Relaxed structures from a DFT study of a free-standing (112) film of 8 cation layers cut from tetragonal (P42/nmc) Hf0.5Zr0.5O2; indexed on a 3.6 × 3.6 × 5.2 Å cell, Hf and Zr in alternate planes, with 1 × (O replaced by NH) on each face per 37 Å² cell

They can include metastable forms, forms that only their symmetry keeps from distorting, and reference structures, such as a clean host or a free molecule. Many lattices were held, and may come from another functional. Learned potentials proposed many of the starting structures, and made any amorphous part.

A film (2 H, 8 Hf, 2 N, 30 O and 8 Zr atoms), relaxed in r2SCAN+rVV10:
50
Lattice="5.0625 0 0 0 7.2434 0 0 0 28.7" pbc="T T F"
H 0.89 2.13 7.015
O 1.86 2.112 7.082
O 3.996 5.763 7.592
O 4.122 2.217 7.945
O 1.614 5.867 7.903
Zr 2.825 0.337 8.031
Hf 2.888 4.013 8.04
Zr 0.201 5.748 9.346
O 1.389 3.728 9.361
O 4.044 0.213 9.637
O 1.525 0.721 9.592
Hf 5.021 2.239 9.808
N 3.924 4.171 9.774
O 1.196 5.744 11.186
O 3.68 2.068 11.333
Zr 2.547 4.088 11.404
Hf 2.472 0.394 11.522
O 1.162 2.433 11.612
O 3.61 5.995 11.803
O 1.137 0.307 13.054
O 3.733 3.893 13.118
Zr 5.006 2.266 13.312
Hf 5.003 5.896 13.267
O 1.202 4.278 13.433
O 3.694 0.658 13.457
O 1.236 2.129 14.956
Hf 2.515 4.146 14.997
O 3.834 5.723 14.968
Zr 2.566 0.536 15.197
O 1.313 6.123 15.239
O 3.793 2.563 15.274
O 4.103 0.47 16.537
O 1.391 4.001 16.713
Hf 0.051 2.333 16.896
Zr 0.047 5.986 16.875
O 3.988 4.265 17.146
O 1.47 0.709 17.163
O 3.737 2.179 18.561
Zr 2.554 4.211 18.609
O 1.107 5.781 18.733
O 3.639 6.237 18.716
O 1.186 2.602 18.907
Hf 2.414 0.622 19.069
O 3.588 4.15 20.292
Zr 4.872 2.462 20.4
Hf 4.919 6.024 20.362
O 1.024 0.487 20.496
O 3.679 0.72 20.738
N 0.738 4.311 21.242
H 1.657 4.318 21.685

A film (2 H, 8 Hf, 2 N, 30 O and 8 Zr atoms), relaxed in r2SCAN+rVV10:
50
Lattice="5.0625 0 0 0 7.2434 0 0 0 29" pbc="T T F"
H 1.011 2.155 7.012
N 1.956 2.153 7.397
O 4.152 5.496 7.922
O 1.737 5.91 8.227
Zr 2.796 0.47 8.289
Hf 2.887 3.926 8.325
O 4.168 2.27 8.399
Zr 0.259 5.756 9.591
O 1.455 3.766 9.77
O 4.098 0.185 9.923
O 1.567 0.692 9.96
Hf 0.085 2.184 10.132
O 3.979 4.165 10.166
O 1.223 5.728 11.524
O 3.779 2.066 11.638
Hf 2.586 0.376 11.81
Zr 2.565 4.109 11.803
O 1.269 2.404 11.967
O 3.667 5.962 12.127
O 1.301 0.271 13.398
O 3.853 3.884 13.457
Zr 0.026 2.27 13.616
Hf 0.039 5.876 13.58
O 1.35 4.291 13.735
O 3.843 0.624 13.767
O 1.312 2.139 15.237
O 3.88 5.714 15.268
Zr 2.557 0.493 15.388
Hf 2.57 4.13 15.422
O 1.321 6.124 15.545
O 3.833 2.493 15.604
O 1.139 4.045 16.877
O 3.801 0.359 17.035
Hf 0.056 2.389 17.193
Zr 0.034 5.897 17.2
O 1.249 0.699 17.365
O 3.758 4.278 17.48
O 1.449 5.843 18.836
Hf 2.616 0.58 18.87
O 4.098 2.071 19.041
O 1.568 2.58 19.081
O 3.988 6.241 19.233
Zr 2.791 4.253 19.413
O 1.637 0.496 20.604
Zr 0.263 2.289 20.712
Hf 0.357 6.081 20.679
O 4.274 4.097 20.775
O 1.629 4.519 21.083
N 4.485 0.609 21.605
H 3.539 0.605 21.988

A film (2 H, 8 Hf, 2 N, 30 O and 8 Zr atoms), relaxed in r2SCAN+rVV10:
50
Lattice="5.0625 0 0 0 7.2434 0 0 0 29" pbc="T T F"
H 0.937 2.161 7.009
N 1.885 2.159 7.39
O 4.093 5.487 7.905
O 1.677 5.916 8.22
Zr 2.728 0.479 8.283
Hf 2.82 3.928 8.312
O 4.102 2.279 8.387
Zr 0.19 5.76 9.573
O 1.389 3.77 9.764
O 4.046 0.192 9.897
O 1.509 0.699 9.959
Hf 0.016 2.183 10.122
O 3.911 4.17 10.155
O 1.13 5.729 11.526
O 3.705 2.068 11.617
Hf 2.5 0.4 11.827
Zr 2.49 4.105 11.776
O 1.197 2.405 11.965
O 3.578 5.972 12.104
O 1.211 0.28 13.41
O 3.781 3.885 13.419
Hf 5.028 5.89 13.521
Zr 5.024 2.255 13.636
O 3.753 0.635 13.747
O 1.27 4.292 13.731
O 3.875 5.716 15.242
O 1.261 2.129 15.261
Hf 2.556 4.145 15.341
Zr 2.569 0.518 15.471
O 3.814 2.539 15.566
O 1.36 6.094 15.586
O 4.09 0.449 16.837
O 1.358 3.977 17.019
Hf 0.054 2.307 17.201
Zr 0.039 5.974 17.164
O 3.928 4.274 17.401
O 1.462 0.71 17.463
O 3.736 2.178 18.852
Zr 2.537 4.209 18.907
O 1.087 5.765 19.026
O 3.622 6.226 19.026
O 1.183 2.593 19.216
Hf 2.408 0.619 19.365
O 3.578 4.138 20.588
Zr 4.861 2.459 20.701
Hf 4.91 6.017 20.662
O 1.018 0.472 20.791
O 3.671 0.728 21.038
N 0.728 4.308 21.546
H 1.646 4.316 21.991

A film (2 H, 8 Hf, 2 N, 30 O and 8 Zr atoms), relaxed in r2SCAN+rVV10:
50
Lattice="5.0625 0 0 0 7.2434 0 0 0 29.2" pbc="T T F"
H 1.02 1.792 6.989
O 1.987 1.795 7.056
O 3.647 5.361 7.814
O 1.144 6.268 7.947
Zr 2.778 0.087 8.165
O 4.147 1.88 8.163
Hf 2.908 3.522 8.203
O 1.125 3.551 9.014
Zr 0.153 5.416 9.452
O 1.719 0.852 9.804
O 4.092 7.162 9.862
Hf 5.034 1.999 10.022
N 3.821 3.819 10.041
O 1.589 5.55 10.947
Hf 2.59 0.111 11.537
O 3.832 1.758 11.749
O 1.197 2.625 11.703
Zr 2.75 3.986 11.828
O 3.791 5.874 12.271
O 1.197 0.201 12.983
Zr 0.192 2.168 13.448
O 3.835 3.661 13.625
O 1.344 4.429 13.668
Hf 5.058 5.972 13.866
O 4.072 0.629 14.238
O 1.538 2.145 14.965
Hf 2.525 4.047 15.333
O 3.884 5.581 15.532
O 1.312 6.351 15.571
Zr 2.723 0.609 15.752
O 3.727 2.573 16.217
O 1.259 4.143 16.928
Zr 0.221 6.03 17.369
O 3.726 0.146 17.495
O 1.296 1.009 17.451
Hf 0.059 2.661 17.662
O 4.123 4.465 18.255
Hf 2.502 0.771 19.178
N 1.289 6.194 19.159
O 1.562 2.849 19.333
O 4.249 1.921 19.392
Zr 2.684 4.596 19.747
O 3.653 6.462 20.187
O 1.614 0.889 21.037
Zr 0.244 2.682 21.032
Hf 0.376 6.49 20.994
O 3.675 3.747 21.254
O 1.116 4.65 21.384
O 4.516 0.977 22.142
H 3.55 0.98 22.211
